Relaxed structures: P41212 Ti5Si4(101) on Fm-3m Cu(111)

1 cell of Ti5Si4(101) on 17 of Cu(111), with [010] along [2-31]; the film is strained by +2.5% and −1.2% in the plane and −0.2% along its normal. The learned potential PET-MAD placed the film on the substrate, for up to three pairs of terminations. DFT then relaxed up to 6 Å on each side of the interface, with the rest of the substrate held and the rest of the film rigid, and the same atoms of each slab alone.

The strained slab of P41212 Ti5Si4(101) alone (32 Si and 40 Ti atoms), relaxed in r2SCAN+rVV10:
72
Lattice="-1.262 6.5574 0 -13.8817 -2.1858 0 0 0 25.6" pbc="T T F"
Si -6.238 0.996 7
Si -3.795 4.929 7.586
Ti -8.335 -0.22 7.702
Ti -7.75 2.844 7.756
Si -13.922 -0.035 8.053
Ti -6.238 5.58 8.131
Ti -4.674 2.598 8.317
Ti -11.285 0.084 8.48
Ti -14.092 4.299 8.64
Ti -1.988 0.624 8.713
Ti -1.728 4.033 8.819
Si -13.015 1.927 9.064
Ti -11.035 3.722 9.143
Si -9.389 1.583 9.204
Si -8.505 4.815 9.335
Ti -6.816 0.99 9.641
Si -6.478 3.538 9.834
Si -4.25 0.603 9.971
Ti -4.277 4.781 10.198
Si -2.863 2.505 10.383
Si -11.428 -1.209 10.539
Si -1.969 5.924 10.501
Ti -8.947 -0.452 10.695
Ti -13.908 -0.241 10.782
Ti -11.301 1.364 11.034
Ti -13.517 3.119 11.308
Ti -6.9 5.568 11.309
Ti -8.605 2.899 11.354
Si -11.031 3.951 11.721
Ti -2.552 0.475 11.897
Ti -5.222 2.389 11.857
Si -7.18 0.719 12.253
Ti -2.3 3.935 12.435
Si -4.841 4.874 12.694
Si -13.342 1.205 12.83
Si -1.375 6.479 12.766
Si -9.549 0.743 12.885
Ti -11.607 -0.902 13.173
Si -7.066 4.111 13.325
Ti -11.242 2.465 13.65
Ti -9.492 5.107 13.715
Si -3.355 1.765 13.847
Ti -5.269 0.051 14.245
Ti -0.77 1.778 14.268
Ti -7.854 2.017 14.318
Ti -3.404 5.947 14.512
Ti -14.194 3.044 14.757
Ti -4.949 3.489 14.782
Si -12.627 0.843 15.11
Si -2.355 3.602 15.085
Si -11.727 4.438 15.194
Ti -10.028 0.475 15.386
Si -9.75 3.102 15.61
Si -7.485 -0.015 15.796
Ti -7.476 4.253 15.935
Si -6.087 1.898 16.287
Si -5.274 5.494 16.267
Si -0.66 0.404 16.394
Ti -3.231 1.403 16.436
Ti -12.1 -1.051 16.715
Ti -11.873 2.39 16.895
Ti -0.674 2.956 17.014
Ti -2.934 4.779 17.241
Ti -10.101 5.088 17.284
Ti -8.476 1.891 17.436
Si -14.257 3.233 17.467
Ti -5.873 -0.169 17.818
Si -10.501 0.44 17.969
Ti -5.507 3.652 18.082
Si -3.433 -0.357 18.451
Si -3.053 2.657 18.548
Si -8.008 4.15 18.514

The interface (102 Cu, 32 Si and 40 Ti atoms), relaxed in r2SCAN+rVV10:
174
Lattice="-1.262 6.5574 0 -13.8817 -2.1858 0 0 0 36" pbc="T T F"
Cu -12.619 -1.462 6.511
Cu -10.095 -1.462 6.511
Cu -13.881 0.724 6.511
Cu -11.357 0.724 6.511
Cu -8.833 0.724 6.511
Cu -6.309 0.724 6.511
Cu -3.785 0.724 6.511
Cu -1.261 0.724 6.511
Cu -12.619 2.91 6.511
Cu -10.095 2.91 6.511
Cu -7.571 2.909 6.511
Cu -5.047 2.91 6.511
Cu -2.523 2.909 6.511
Cu -8.833 5.095 6.511
Cu -6.309 5.095 6.511
Cu -3.785 5.095 6.511
Cu -1.261 5.095 6.511
Cu -13.882 -0.734 8.539
Cu -11.358 -0.734 8.539
Cu -8.834 -0.734 8.539
Cu -6.31 -0.734 8.539
Cu -12.62 1.452 8.539
Cu -10.096 1.452 8.539
Cu -7.572 1.452 8.539
Cu -5.048 1.452 8.539
Cu -2.524 1.452 8.539
Cu -13.882 3.638 8.539
Cu -11.358 3.638 8.539
Cu -8.834 3.638 8.539
Cu -6.31 3.638 8.539
Cu -3.786 3.638 8.539
Cu -1.262 3.638 8.539
Cu -5.048 5.824 8.539
Cu -2.524 5.824 8.539
Cu -13.877 -2.184 10.571
Cu -12.615 0.002 10.571
Cu -10.091 0.002 10.571
Cu -7.567 0.002 10.571
Cu -5.043 0.002 10.571
Cu -2.519 0.002 10.571
Cu -13.877 2.188 10.571
Cu -11.353 2.188 10.571
Cu -8.829 2.188 10.571
Cu -6.305 2.188 10.571
Cu -3.781 2.188 10.571
Cu -1.257 2.188 10.571
Cu -12.615 4.374 10.571
Cu -10.091 4.374 10.571
Cu -7.567 4.374 10.571
Cu -5.043 4.374 10.571
Cu -2.519 4.374 10.571
Cu -10.149 -1.475 12.626
Cu -8.866 0.732 12.584
Cu -6.296 0.749 12.568
Cu -3.752 0.74 12.599
Cu -1.24 0.757 12.609
Cu -10.129 2.922 12.619
Cu -2.526 2.932 12.633
Cu -7.57 2.954 12.609
Cu -5.023 2.95 12.596
Cu -8.87 5.107 12.585
Cu -6.29 5.127 12.584
Cu -3.778 5.097 12.615
Cu -1.226 5.081 12.623
Cu -12.645 -1.497 12.743
Cu -13.842 0.681 12.661
Cu -11.382 0.711 12.658
Cu -12.639 2.882 12.718
Cu -6.331 -0.75 14.526
Cu -7.582 1.449 14.534
Cu -2.478 5.856 14.539
Cu -8.92 -0.747 14.61
Cu -10.125 1.462 14.643
Cu -4.999 1.519 14.553
Cu -1.182 3.573 14.619
Cu -8.874 3.653 14.637
Cu -6.246 3.72 14.614
Cu -2.467 1.495 14.661
Cu -4.991 5.878 14.661
Cu -11.41 -0.719 14.757
Cu -11.395 3.648 14.753
Cu -3.718 3.71 14.821
Cu -12.631 1.435 14.891
Cu -13.883 -0.791 15.023
Cu -13.901 3.592 14.959
Cu -7.614 -0.153 16.506
Cu -5.215 0.032 16.477
Cu -6.321 2.214 16.486
Cu -1.82 4.768 16.538
Cu -2.179 0.059 16.641
Cu -8.787 2.165 16.597
Cu -3.749 2.059 16.706
Cu -7.572 4.287 16.662
Cu -10.056 0.074 16.782
Cu -11.183 2.198 16.822
Cu -10.019 4.38 16.849
Cu -5.127 4.526 16.919
Cu -12.566 4.583 16.858
Cu -1.237 2.456 16.985
Cu -12.53 0.14 17.076
Cu -13.47 2.448 17.527
Cu -13.745 -1.967 17.584
Si -3.217 3.881 18.057
Si -3.827 0.112 18.228
Si -7.552 1.178 18.276
Si -11.376 3.666 18.625
Ti -6.086 -0.878 18.803
Ti -5.366 2.407 18.794
Si -13.897 -0.058 19.014
Ti -8.897 3.15 19.123
Ti -9.232 -0.535 19.278
Ti -2.588 1.887 19.473
Ti -1.152 4.378 19.544
Ti -11.889 1.378 19.64
Ti -13.455 4.577 19.759
Ti -4.187 5.01 20.129
Si -0.857 0.139 20.174
Si -4.578 0.518 20.394
Si -6.683 3.803 20.455
Ti -7.096 1.101 20.705
Si -9.658 1.462 20.942
Si -8.721 5.108 20.881
Ti -10.921 3.824 21.159
Si -11.035 -0.452 21.359
Si -13.213 2.653 21.462
Si -2.489 3.27 21.553
Ti -13.868 0.081 21.732
Ti -4.983 2.542 21.779
Ti -2.603 0.704 22.087
Ti -8.311 3.045 22.329
Ti -1.64 5.484 22.349
Ti -6.587 5.716 22.424
Si -4.127 4.678 22.733
Ti -8.717 -0.321 22.866
Ti -11.342 1.579 22.889
Si -6.763 1.355 23.305
Ti -12.873 4.672 23.419
Si -10.338 3.762 23.704
Si -0.583 0.858 23.843
Si -13.768 2.142 23.794
Si -4.376 1.32 23.898
Ti -2.327 2.979 24.184
Si -8.13 4.508 24.34
Ti -2.689 -0.407 24.659
Ti -5.698 3.52 24.718
Si -10.568 0.298 24.88
Ti -6.053 0.038 25.314
Ti -13.169 0.305 25.31
Ti -8.674 2.027 25.279
Ti -11.771 2.658 25.559
Ti -14.881 3.393 25.79
Ti -10.253 5.081 25.844
Si -11.587 -1.539 26.063
Si -1.323 1.214 26.095
Si -3.46 4.18 26.202
Ti -3.895 1.589 26.39
Si -5.434 5.516 26.627
Si -6.422 2.092 26.783
Ti -7.722 4.362 26.953
Si -7.834 0.212 27.219
Si -9.952 3.057 27.422
Ti -10.62 0.49 27.488
Si -13.166 1.637 27.544
Ti -1.811 3.117 27.704
Ti -13.315 -0.925 27.911
Ti -3.295 6.21 27.898
Ti -12.22 3.974 28.166
Ti -5.072 3.521 28.297
Ti -5.465 0.194 28.435
Si -14.753 3.197 28.525
Ti -8.011 2.241 28.78
Ti -9.561 5.078 28.947
Si -3.403 1.613 28.965
Si -7.185 4.467 29.56

The strained slab of P41212 Ti5Si4(101) alone (32 Si and 40 Ti atoms), relaxed in r2SCAN+rVV10:
72
Lattice="-1.262 6.5574 0 -13.8817 -2.1858 0 0 0 25.6" pbc="T T F"
Si -7.702 1.087 7.022
Si -3.915 0.165 7.079
Si -3.339 3.829 7.138
Ti -5.456 2.264 7.532
Si -11.415 3.716 7.578
Ti -6.146 -0.781 7.686
Si -13.843 -0.085 8.075
Ti -8.999 3.018 8.113
Ti -9.265 -0.506 8.307
Ti -2.581 1.884 8.386
Ti -1.135 4.333 8.524
Ti -11.92 1.451 8.703
Ti -13.452 4.588 8.841
Ti -4.224 5.07 9.046
Si -0.853 0.154 9.136
Si -6.695 3.77 9.249
Si -4.612 0.548 9.288
Ti -7.124 1.094 9.63
Si -8.715 5.09 9.797
Si -9.679 1.47 9.979
Ti -10.922 3.843 10.19
Si -11.055 -0.427 10.38
Si -13.226 2.679 10.485
Si -2.517 3.268 10.499
Ti -5.031 2.555 10.724
Ti -13.902 0.111 10.787
Ti -2.635 0.708 11.037
Ti -8.281 3.075 11.28
Ti -1.67 5.487 11.313
Ti -5.333 -0.835 11.353
Si -4.15 4.678 11.686
Ti -8.699 -0.336 11.837
Ti -11.368 1.593 11.9
Si -6.767 1.349 12.247
Ti -12.884 4.671 12.408
Si -10.354 3.763 12.677
Si -0.599 0.86 12.815
Si -13.784 2.143 12.767
Si -4.392 1.322 12.87
Ti -2.343 2.981 13.156
Si -8.146 4.51 13.312
Ti -2.705 -0.406 13.632
Ti -5.714 3.522 13.69
Si -10.583 0.3 13.852
Ti -6.069 0.04 14.286
Ti -13.185 0.306 14.283
Ti -8.69 2.029 14.251
Ti -11.787 2.66 14.532
Ti -14.896 3.395 14.763
Ti -10.269 5.083 14.816
Si -11.603 -1.538 15.035
Si -1.339 1.216 15.067
Si -3.475 4.182 15.174
Ti -3.911 1.59 15.362
Si -5.45 5.518 15.599
Si -6.438 2.094 15.755
Ti -7.737 4.363 15.926
Si -7.849 0.214 16.191
Si -9.968 3.059 16.394
Ti -10.636 0.492 16.46
Si -13.182 1.638 16.516
Ti -1.827 3.119 16.676
Ti -13.331 -0.924 16.883
Ti -3.311 6.211 16.87
Ti -12.236 3.975 17.138
Ti -5.088 3.523 17.269
Ti -5.481 0.196 17.408
Si -14.769 3.199 17.497
Ti -8.027 2.243 17.752
Si -3.419 1.615 17.938
Ti -9.577 5.079 17.919
Si -7.201 4.469 18.532

The interface (102 Cu, 32 Si and 40 Ti atoms), relaxed in r2SCAN+rVV10:
174
Lattice="-1.262 6.5574 0 -13.8817 -2.1858 0 0 0 36" pbc="T T F"
Cu -12.619 -1.462 6.579
Cu -10.095 -1.462 6.579
Cu -13.881 0.724 6.579
Cu -11.357 0.724 6.579
Cu -8.833 0.724 6.579
Cu -6.309 0.724 6.579
Cu -3.785 0.724 6.579
Cu -1.261 0.724 6.579
Cu -12.619 2.91 6.579
Cu -10.095 2.91 6.579
Cu -7.571 2.909 6.579
Cu -5.047 2.91 6.579
Cu -2.523 2.909 6.579
Cu -8.833 5.095 6.579
Cu -6.309 5.095 6.579
Cu -3.785 5.095 6.579
Cu -1.261 5.095 6.579
Cu -13.882 -0.734 8.607
Cu -11.358 -0.734 8.607
Cu -8.834 -0.734 8.607
Cu -6.31 -0.734 8.607
Cu -12.62 1.452 8.607
Cu -10.096 1.452 8.607
Cu -7.572 1.452 8.607
Cu -5.048 1.452 8.607
Cu -2.524 1.452 8.607
Cu -13.882 3.638 8.607
Cu -11.358 3.638 8.607
Cu -8.834 3.638 8.607
Cu -6.31 3.638 8.607
Cu -3.786 3.638 8.607
Cu -1.262 3.638 8.607
Cu -5.048 5.824 8.607
Cu -2.524 5.824 8.607
Cu -13.877 -2.184 10.639
Cu -12.615 0.002 10.639
Cu -10.091 0.002 10.639
Cu -7.567 0.002 10.639
Cu -5.043 0.002 10.639
Cu -2.519 0.002 10.639
Cu -13.877 2.188 10.639
Cu -11.353 2.188 10.639
Cu -8.829 2.188 10.639
Cu -6.305 2.188 10.639
Cu -3.781 2.188 10.639
Cu -1.257 2.188 10.639
Cu -12.615 4.374 10.639
Cu -10.091 4.374 10.639
Cu -7.567 4.374 10.639
Cu -5.043 4.374 10.639
Cu -2.519 4.374 10.639
Cu -12.585 -1.429 12.614
Cu -13.885 0.77 12.637
Cu -12.581 2.938 12.631
Cu -10.051 -1.449 12.685
Cu -8.813 0.719 12.733
Cu -6.325 0.686 12.717
Cu -3.809 0.698 12.682
Cu -1.281 0.736 12.654
Cu -11.327 0.757 12.668
Cu -10.053 2.911 12.706
Cu -2.542 2.928 12.682
Cu -8.819 5.073 12.723
Cu -3.812 5.09 12.691
Cu -1.272 5.129 12.665
Cu -7.537 2.892 12.794
Cu -5.068 2.895 12.755
Cu -6.322 5.052 12.764
Cu -13.826 -0.71 14.556
Cu -12.601 1.525 14.643
Cu -13.815 3.686 14.595
Cu -11.294 -0.681 14.657
Cu -5.101 1.36 14.731
Cu -2.575 1.452 14.674
Cu -11.303 3.651 14.718
Cu -1.267 3.706 14.686
Cu -2.578 5.823 14.704
Cu -8.791 -0.748 14.817
Cu -10.06 1.465 14.791
Cu -8.787 3.608 14.838
Cu -3.797 3.656 14.77
Cu -5.089 5.767 14.803
Cu -6.323 -0.824 14.852
Cu -7.539 1.407 14.876
Cu -6.256 3.547 15.179
Cu -1.109 2.152 16.497
Cu -15.122 4.339 16.515
Cu -12.548 0.17 16.598
Cu -4.089 2.217 16.672
Cu -13.875 2.299 16.721
Cu -12.568 4.454 16.667
Cu -2.577 0.012 16.769
Cu -11.411 2.223 16.814
Cu -5.103 -0.059 16.872
Cu -10.046 0.025 16.861
Cu -8.772 2.169 16.903
Cu -10.13 4.394 16.899
Cu -7.629 0.004 17.009
Cu -2.509 4.244 16.987
Cu -7.645 4.347 17.162
Cu -4.998 4.452 17.31
Cu -6.317 2.216 17.646
Si -2.513 1.981 18.217
Si -12.7 -1.258 18.296
Si -10.151 2.8 18.644
Ti -14.175 0.792 18.814
Ti -2.251 6.261 18.795
Si -6.32 -0.017 18.922
Ti -12.637 3.302 19.122
Ti -3.77 0.099 19.344
Ti -11.029 0.437 19.278
Ti -6.54 4.251 19.55
Ti -9.605 5.114 19.599
Ti -8.049 1.85 19.722
Ti -3.497 3.648 20.002
Si -5.497 1.922 20.107
Si -1.831 1.576 20.378
Si -0.96 4.839 20.446
Ti -13.169 -1.202 20.705
Si -10.589 -1.566 20.919
Si -12.804 1.349 20.88
Ti -10.6 2.626 21.14
Si -9.216 0.348 21.341
Si -8.319 3.788 21.429
Si -5.154 5.351 21.47
Ti -6.389 -0.191 21.677
Ti -2.676 6.098 21.728
Ti -3.79 1.354 22.036
Ti -6.005 3.133 22.286
Ti -13.21 3.419 22.307
Ti -1.056 2.918 22.393
Si -3.522 3.939 22.655
Ti -11.543 0.2 22.85
Ti -10.172 4.867 22.858
Si -13.51 -1.464 23.277
Ti -8.645 1.762 23.404
Si -11.185 2.684 23.666
Si -5.798 1.216 23.805
Si -7.756 4.304 23.756
Si -2.005 0.754 23.859
Ti -5.312 5.655 24.136
Si -13.398 1.938 24.299
Ti -3.694 2.477 24.612
Ti -1.944 5.117 24.685
Si -9.684 -0.425 24.86
Ti -12.884 4.447 25.215
Ti -7.093 -0.406 25.257
Ti -14.194 -0.151 25.288
Ti -9.738 3.774 25.503
Ti -6.647 3.042 25.739
Ti -11.279 1.324 25.788
Si -5.053 0.855 26.05
Si -8.684 1.409 26.068
Si -4.188 4.451 26.147
Ti -2.487 0.49 26.351
Si -2.217 3.119 26.574
Si -15.103 4.375 26.765
Ti -13.831 2.087 26.903
Si -11.63 3.356 27.216
Si -12.428 -0.281 27.276
Si -8.297 4.802 27.427
Ti -9.59 -0.718 27.508
Ti -5.822 5.51 27.661
Ti -4.351 2.424 27.848
Ti -6.911 0.806 27.88
Ti -9.317 2.576 28.142
Ti -2.603 5.115 28.24
Ti -0.956 1.901 28.402
Si -6.758 3.243 28.475
Ti -13.495 4.206 28.783
Si -2.998 0.466 28.93
Ti -11.992 1.549 29
Si -11.069 3.927 29.439
Si -14.427 1.987 29.489

The strained slab of P41212 Ti5Si4(101) alone (32 Si and 40 Ti atoms), relaxed in r2SCAN+rVV10:
72
Lattice="-1.262 6.5574 0 -13.8817 -2.1858 0 0 0 25.6" pbc="T T F"
Si -12.487 -1.151 7.026
Si -2.443 1.909 7.073
Ti -0.799 -0.06 7.59
Si -10.081 2.753 7.586
Ti -14.083 0.679 7.712
Si -6.375 -0.041 8.071
Ti -12.502 3.434 8.136
Ti -10.942 0.424 8.341
Ti -3.749 0.189 8.435
Ti -6.568 4.277 8.635
Ti -9.571 5 8.737
Ti -8.046 1.847 8.849
Si -5.489 1.912 9.127
Ti -3.423 3.576 9.067
Si -1.765 1.568 9.311
Si -14.814 2.689 9.255
Ti -13.115 -1.184 9.645
Si -12.788 1.365 9.816
Si -10.56 -1.574 9.994
Ti -10.587 2.607 10.206
Si -9.179 0.322 10.412
Si -8.294 3.744 10.524
Si -5.104 5.34 10.483
Ti -2.617 6.091 10.698
Ti -6.336 -0.249 10.803
Ti -3.73 1.359 11.045
Ti -5.962 3.137 11.324
Ti -13.226 3.379 11.294
Ti -1.028 2.926 11.368
Si -3.472 3.946 11.681
Ti -11.548 0.223 11.861
Ti -10.137 4.849 11.918
Si -13.485 -1.46 12.257
Ti -8.621 1.759 12.453
Si -11.155 2.682 12.691
Si -5.767 1.213 12.83
Si -7.726 4.301 12.782
Si -1.974 0.751 12.885
Ti -5.282 5.652 13.162
Si -13.368 1.936 13.325
Ti -3.664 2.474 13.637
Ti -1.914 5.115 13.711
Si -9.654 -0.428 13.886
Ti -12.854 4.445 14.24
Ti -7.062 -0.408 14.283
Ti -14.163 -0.153 14.313
Ti -9.707 3.772 14.528
Ti -11.249 1.321 14.813
Ti -6.617 3.04 14.765
Si -5.023 0.852 15.075
Si -8.653 1.407 15.093
Si -4.158 4.448 15.172
Ti -2.457 0.487 15.376
Si -2.186 3.116 15.599
Si -15.073 4.372 15.79
Ti -13.801 2.085 15.928
Si -11.6 3.353 16.242
Si -12.397 -0.284 16.302
Ti -9.56 -0.721 16.533
Si -8.267 4.799 16.453
Ti -5.792 5.507 16.687
Ti -6.881 0.803 16.905
Ti -4.321 2.421 16.874
Ti -9.287 2.573 17.168
Ti -2.573 5.112 17.265
Ti -0.926 1.899 17.428
Si -6.728 3.241 17.5
Ti -13.465 4.204 17.808
Si -2.968 0.463 17.955
Ti -11.962 1.546 18.025
Si -14.396 1.984 18.514
Si -11.039 3.925 18.465
